Relaxed structures: P-3m1 PdTe2(0001) on F-43m ZnTe(110)

11 cells of PdTe2(0001) on 6 of ZnTe(110), with [5-4-10] along [1-1-1]; the film is strained by +3.4% and −3.0% in the plane and +0.2% along its normal. The learned potential PET-MAD placed the film on the substrate, for up to three pairs of terminations. DFT then relaxed up to 6 Å on each side of the interface, with the rest of the substrate held and the rest of the film rigid, and the same atoms of each slab alone.

The interface (33 Pd, 120 Te and 54 Zn atoms), relaxed in r2SCAN+rVV10:
207
Lattice="8.606 6.0853 0 -8.606 12.1707 0 0 0 48" pbc="T T F"
Te -2.155 4.4 7.32
Te 2.148 4.4 7.32
Te -6.458 10.485 7.32
Te -2.155 10.485 7.32
Te 2.148 10.485 7.32
Te -2.155 16.57 7.32
Zn -0.005 5.62 8.048
Zn 4.298 5.62 8.048
Zn -4.308 11.705 8.048
Zn -0.005 11.705 8.048
Zn 4.298 11.705 8.048
Zn -0.005 17.79 8.048
Zn -2.153 3.059 9.581
Zn 2.15 3.059 9.581
Zn -6.456 9.144 9.581
Zn -2.153 9.144 9.581
Zn 2.15 9.144 9.581
Zn -2.153 15.23 9.581
Te -0.003 1.528 9.686
Te -4.306 7.614 9.686
Te -0.003 7.614 9.686
Te 4.3 7.613 9.686
Te -4.306 13.699 9.686
Te -0.003 13.699 9.686
Te -2.151 4.547 11.789
Te 2.152 4.547 11.789
Zn 0.001 6.075 11.833
Zn 4.304 6.075 11.833
Te -6.454 10.633 11.789
Te -2.151 10.633 11.789
Te 2.152 10.633 11.789
Zn -4.302 12.16 11.833
Zn 0.001 12.16 11.833
Zn 4.304 12.16 11.833
Te -2.151 16.718 11.789
Zn 0.001 18.245 11.833
Te 0 1.521 13.955
Zn -2.151 3.043 13.955
Zn 2.152 3.043 13.955
Te -4.303 7.607 13.955
Te 0 7.607 13.955
Te 4.303 7.607 13.955
Zn -6.454 9.128 13.955
Zn -2.151 9.128 13.955
Zn 2.151 9.128 13.955
Te -4.303 13.692 13.955
Te 0 13.692 13.955
Zn -2.152 15.213 13.955
Zn 0 0 16.107
Te -2.151 4.564 16.107
Te 2.151 4.564 16.107
Te 6.454 4.564 16.107
Zn -4.303 6.085 16.107
Zn 0 6.085 16.107
Zn 4.303 6.085 16.107
Te -6.455 10.649 16.107
Te -2.152 10.649 16.107
Te 2.151 10.649 16.107
Zn -4.303 12.171 16.107
Zn 0 12.171 16.107
Te 0 1.521 18.258
Zn -2.151 3.043 18.258
Zn 2.152 3.043 18.258
Te -4.303 7.607 18.258
Te 0 7.607 18.258
Te 4.303 7.607 18.258
Zn -6.454 9.128 18.258
Zn -2.151 9.128 18.258
Zn 2.151 9.128 18.258
Te -4.303 13.692 18.258
Te 0 13.692 18.258
Zn -2.152 15.213 18.258
Te -2.165 4.582 20.398
Te 2.16 4.595 20.371
Zn -0.008 6.095 20.423
Zn 4.333 6.09 20.397
Te -6.461 10.623 20.43
Te -2.155 10.651 20.396
Te 2.142 10.655 20.392
Zn -8.598 12.16 20.378
Zn -4.314 12.153 20.38
Zn -0.001 12.188 20.449
Zn 4.282 12.186 20.436
Te -2.13 16.721 20.407
Te -0.031 1.589 22.486
Zn 2.114 3.094 22.519
Te 4.309 7.643 22.528
Zn -2.143 9.066 22.495
Zn 2.111 9.128 22.525
Te -4.298 13.785 22.469
Zn -2.178 3.122 22.588
Te -4.32 7.567 22.629
Te 0.003 7.574 22.586
Zn -2.07 15.197 22.564
Zn 2.153 15.182 22.607
Te 0.024 13.618 22.69
Zn -4.205 11.823 24.091
Zn 4.284 5.668 24.187
Zn 0.01 17.916 24.162
Te 2.053 4.501 24.715
Te -2.183 4.618 24.736
Te -2.169 10.427 24.72
Te -6.396 10.642 24.749
Zn -0.005 11.865 24.715
Te 2.163 10.439 24.764
Zn 4.191 12.101 24.795
Te -2.119 16.611 24.772
Zn -0.028 6.208 24.888
Te -0.284 7.722 27.118
Te -4.365 6.957 27.39
Te 3.531 9.148 27.587
Te 0.238 12.045 27.562
Te 1.925 1.445 27.683
Te -1.144 4.077 27.671
Te 6.623 6.465 27.712
Te -3.631 10.915 27.735
Te -2.839 14.63 27.743
Te 1.031 15.755 27.734
Te 2.82 5.282 27.773
Pd -2.033 6.365 28.756
Pd 2.617 11.386 28.836
Pd 1.841 7.501 28.873
Pd -5.218 9.147 28.948
Pd -1.335 10.374 28.954
Pd -8.294 11.93 29.047
Pd 1.147 3.632 29.08
Pd 5.064 4.727 29.101
Pd 5.775 8.627 29.054
Pd -0.548 14.119 29.106
Pd -4.446 13.043 29.153
Te -2.823 8.575 30.178
Te 0.96 9.72 30.188
Te 4.911 10.891 30.247
Te 0.2 5.867 30.25
Te 4.096 6.98 30.318
Te 1.812 13.512 30.329
Te -0.492 1.976 30.393
Te -6.019 11.3 30.393
Te -1.246 16.345 30.441
Te 3.448 3.095 30.498
Te -2.197 12.529 30.518
Te 1.759 1.385 32.814
Te -1.371 4.151 32.814
Te 2.541 5.258 32.814
Te 6.453 6.364 32.814
Te -4.5 6.918 32.814
Te -0.588 8.024 32.814
Te 3.324 9.13 32.814
Te -3.717 10.79 32.814
Te 0.194 11.896 32.814
Te -2.935 14.662 32.814
Te 0.977 15.769 32.814
Pd 0.929 3.588 34.181
Pd 4.841 4.695 34.181
Pd -2.201 6.354 34.181
Pd 1.711 7.461 34.181
Pd 5.623 8.567 34.181
Pd -5.33 9.12 34.181
Pd -1.418 10.227 34.181
Pd 2.494 11.333 34.181
Pd -4.548 12.993 34.181
Pd -0.636 14.099 34.181
Pd 0.146 17.972 34.181
Te -0.682 1.918 35.547
Te 3.23 3.024 35.547
Te 0.1 5.79 35.547
Te 4.012 6.896 35.547
Te -3.029 8.556 35.547
Te 0.883 9.662 35.547
Te 4.794 10.769 35.547
Te -6.159 11.322 35.547
Te -2.247 12.428 35.547
Te 1.665 13.535 35.547
Te -1.465 16.301 35.547
Te 1.602 1.327 37.995
Te -1.528 4.093 37.995
Te 2.384 5.2 37.995
Te 6.296 6.306 37.995
Te -4.657 6.86 37.995
Te -0.745 7.966 37.995
Te 3.167 9.072 37.995
Te -3.875 10.732 37.995
Te 0.037 11.838 37.995
Te -3.092 14.605 37.995
Te 0.82 15.711 37.995
Pd 0.768 3.528 39.343
Pd 4.68 4.634 39.343
Pd -2.361 6.294 39.343
Pd 1.551 7.4 39.343
Pd 5.463 8.507 39.343
Pd -5.49 9.06 39.343
Pd -1.579 10.166 39.343
Pd 2.333 11.273 39.343
Pd -4.708 12.932 39.343
Pd -0.796 14.039 39.343
Pd -0.014 17.911 39.343
Te -0.851 1.851 40.707
Te 3.061 2.957 40.707
Te -0.069 5.723 40.707
Te 3.843 6.83 40.707
Te -3.198 8.489 40.707
Te 0.713 9.596 40.707
Te 4.625 10.702 40.707
Te -6.328 11.255 40.707
Te -2.416 12.362 40.707
Te 1.496 13.468 40.707
Te -1.634 16.234 40.707

The strained slab of P-3m1 PdTe2(0001) alone (33 Pd and 66 Te atoms), relaxed in r2SCAN+rVV10:
99
Lattice="8.606 6.0853 0 -8.606 12.1707 0 0 0 26.88" pbc="T T F"
Te 1.913 1.416 6.915
Te -1.217 4.184 6.916
Te 2.696 5.29 6.915
Te 6.607 6.396 6.915
Te -4.346 6.949 6.916
Te -0.433 8.056 6.916
Te 3.478 9.162 6.915
Te -3.564 10.821 6.916
Te 0.348 11.927 6.916
Te -2.781 14.694 6.915
Te 1.13 15.8 6.915
Pd 1.076 3.611 8.279
Pd 4.989 4.718 8.279
Pd -2.053 6.378 8.28
Pd 1.859 7.484 8.28
Pd 5.771 8.591 8.279
Pd -5.183 9.144 8.28
Pd -1.271 10.25 8.28
Pd 2.641 11.357 8.28
Pd -8.312 11.91 8.28
Pd -4.4 13.016 8.28
Pd -0.489 14.122 8.28
Te -0.538 1.938 9.622
Te 3.374 3.044 9.622
Te 0.246 5.81 9.623
Te 4.157 6.916 9.622
Te -2.885 8.576 9.623
Te 1.028 9.682 9.623
Te 4.939 10.789 9.622
Te -6.014 11.342 9.623
Te -2.102 12.448 9.623
Te 1.81 13.555 9.623
Te -1.32 16.32 9.623
Te 1.739 1.359 12.072
Te -1.391 4.125 12.072
Te 2.521 5.231 12.072
Te 6.433 6.338 12.072
Te -4.52 6.891 12.072
Te -0.609 7.998 12.072
Te 3.303 9.104 12.072
Te -3.738 10.764 12.072
Te 0.174 11.87 12.072
Te -2.956 14.636 12.072
Te 0.956 15.743 12.072
Pd 0.908 3.562 13.439
Pd 4.82 4.668 13.439
Pd -2.221 6.328 13.439
Pd 1.691 7.434 13.439
Pd 5.603 8.541 13.439
Pd -5.351 9.094 13.439
Pd -1.439 10.201 13.439
Pd 2.473 11.307 13.439
Pd -4.568 12.967 13.439
Pd -0.656 14.073 13.439
Pd 0.126 17.945 13.439
Te -0.703 1.891 14.805
Te 3.209 2.998 14.805
Te 0.08 5.764 14.805
Te 3.992 6.87 14.805
Te -3.05 8.53 14.805
Te 0.862 9.636 14.805
Te 4.774 10.743 14.805
Te -6.179 11.296 14.805
Te -2.267 12.402 14.805
Te 1.645 13.509 14.805
Te -1.485 16.275 14.805
Te 1.582 1.301 17.253
Te -1.548 4.067 17.253
Te 2.364 5.174 17.253
Te 6.276 6.28 17.253
Te -4.677 6.833 17.253
Te -0.766 7.94 17.253
Te 3.146 9.046 17.253
Te -3.895 10.706 17.253
Te 0.017 11.812 17.253
Te -3.113 14.578 17.253
Te 0.799 15.685 17.253
Pd 0.748 3.501 18.601
Pd 4.66 4.608 18.601
Pd -2.382 6.267 18.601
Pd 1.53 7.374 18.601
Pd 5.442 8.48 18.601
Pd -5.511 9.034 18.601
Pd -1.599 10.14 18.601
Pd 2.313 11.246 18.601
Pd -4.728 12.906 18.601
Pd -0.817 14.012 18.601
Pd -0.034 17.885 18.601
Te -0.872 1.825 19.965
Te 3.04 2.931 19.965
Te -0.089 5.697 19.965
Te 3.823 6.803 19.965
Te -3.219 8.463 19.965
Te 0.693 9.569 19.965
Te 4.605 10.676 19.965
Te -6.348 11.229 19.965
Te -2.436 12.336 19.965
Te 1.475 13.442 19.965
Te -1.654 16.208 19.965
